Relaxed structures: Ti2As

Films of Ti2As with (001) faces were cut to different thicknesses. Each has the bulk's composition, and bare surfaces. The in-plane lattice was held at the bulk's, and all atoms relaxed.

Ti2As (I4/mmm), relaxed in BEEF-vdW (VASP):
{"group": "I4/mmm", "cell": {"a": 3.684, "c": 14.216}, "sites": [["As", "4e", 0, 0, 0.3625], ["Ti", "4c", 0, 0.5, 0], ["Ti", "4e", 0, 0, 0.1782]]}

The (001) surface of Ti2As (I4/mmm), 7.0 Å film, relaxed in r2SCAN (VASP):
6
Lattice="3.6731 0 0 0 3.6731 0 0 0 18.0401" pbc="T T F"
Ti 1.837 1.837 6.777
As 0 0 7.012
Ti 1.837 0 9.02
Ti 0 1.837 9.02
As 0 0 11.029
Ti 1.837 1.837 11.263

The (001) surface of Ti2As (I4/mmm), 7.0 Å film, relaxed in PBEsol (VASP):
6
Lattice="3.6314 0 0 0 3.6314 0 0 0 18.0401" pbc="T T F"
Ti 1.816 1.816 6.776
As 0 0 7.036
Ti 1.816 0 9.02
Ti 0 1.816 9.02
As 0 0 11.004
Ti 1.816 1.816 11.264

The (001) surface of Ti2As (I4/mmm), 7.0 Å film, relaxed in BEEF-vdW (VASP):
6
Lattice="3.6836 0 0 0 3.6836 0 0 0 18.0401" pbc="T T F"
Ti 1.842 1.842 6.77
As 0 0 7.004
Ti 1.842 0 9.02
Ti 0 1.842 9.02
As 0 0 11.036
Ti 1.842 1.842 11.27

The (001) surface of Ti2As (I4/mmm), 14.1 Å film, relaxed in r2SCAN (VASP):
12
Lattice="3.6731 0 0 0 3.6731 0 0 0 25.0884" pbc="T T F"
Ti 1.837 1.837 6.782
As 0 0 6.985
Ti 1.837 0 8.992
Ti 0 1.837 8.992
As 0 0 10.954
Ti 1.837 1.837 11.519
Ti 0 0 13.57
As 1.837 1.837 14.135
Ti 1.837 0 16.096
Ti 0 1.837 16.096
As 1.837 1.837 18.104
Ti 0 0 18.307

The (001) surface of Ti2As (I4/mmm), 14.1 Å film, relaxed in PBEsol (VASP):
12
Lattice="3.6314 0 0 0 3.6314 0 0 0 25.0884" pbc="T T F"
Ti 1.816 1.816 6.799
As 0 0 7.024
Ti 1.816 0 9.014
Ti 0 1.816 9.014
As 0 0 10.957
Ti 1.816 1.816 11.532
Ti 0 0 13.557
As 1.816 1.816 14.132
Ti 1.816 0 16.075
Ti 0 1.816 16.075
As 1.816 1.816 18.064
Ti 0 0 18.29

The (001) surface of Ti2As (I4/mmm), 14.1 Å film, relaxed in BEEF-vdW (VASP):
12
Lattice="3.6836 0 0 0 3.6836 0 0 0 25.0884" pbc="T T F"
Ti 1.842 1.842 6.765
As 0 0 6.963
Ti 1.842 0 8.983
Ti 0 1.842 8.983
As 0 0 10.947
Ti 1.842 1.842 11.514
Ti 0 0 13.575
As 1.842 1.842 14.141
Ti 1.842 0 16.106
Ti 0 1.842 16.106
As 1.842 1.842 18.126
Ti 0 0 18.323

The (001) surface of Ti2As (I4/mmm), 21.1 Å film, relaxed in r2SCAN (VASP):
18
Lattice="3.6731 0 0 0 3.6731 0 0 0 32.1367" pbc="T T F"
Ti 1.837 1.837 6.758
As 0 0 6.96
Ti 1.837 0 8.969
Ti 0 1.837 8.969
As 0 0 10.927
Ti 1.837 1.837 11.5
Ti 0 0 13.537
As 1.837 1.837 14.115
Ti 1.837 0 16.068
Ti 0 1.837 16.068
As 1.837 1.837 18.022
Ti 0 0 18.6
Ti 1.837 1.837 20.637
As 0 0 21.21
Ti 1.837 0 23.168
Ti 0 1.837 23.168
As 0 0 25.177
Ti 1.837 1.837 25.379

The (001) surface of Ti2As (I4/mmm), 21.1 Å film, relaxed in PBEsol (VASP):
18
Lattice="3.6314 0 0 0 3.6314 0 0 0 32.1367" pbc="T T F"
Ti 1.816 1.816 6.796
As 0 0 7.019
Ti 1.816 0 9.012
Ti 0 1.816 9.012
As 0 0 10.952
Ti 1.816 1.816 11.532
Ti 0 0 13.548
As 1.816 1.816 14.132
Ti 1.816 0 16.068
Ti 0 1.816 16.068
As 1.816 1.816 18.005
Ti 0 0 18.589
Ti 1.816 1.816 20.605
As 0 0 21.185
Ti 1.816 0 23.125
Ti 0 1.816 23.125
As 0 0 25.118
Ti 1.816 1.816 25.34

The (001) surface of Ti2As (I4/mmm), 21.1 Å film, relaxed in BEEF-vdW (VASP):
18
Lattice="3.6836 0 0 0 3.6836 0 0 0 32.1367" pbc="T T F"
Ti 1.842 1.842 6.74
As 0 0 6.933
Ti 1.842 0 8.956
Ti 0 1.842 8.956
As 0 0 10.917
Ti 1.842 1.842 11.488
Ti 0 0 13.54
As 1.842 1.842 14.113
Ti 1.842 0 16.068
Ti 0 1.842 16.068
As 1.842 1.842 18.024
Ti 0 0 18.597
Ti 1.842 1.842 20.648
As 0 0 21.22
Ti 1.842 0 23.181
Ti 0 1.842 23.181
As 0 0 25.203
Ti 1.842 1.842 25.397
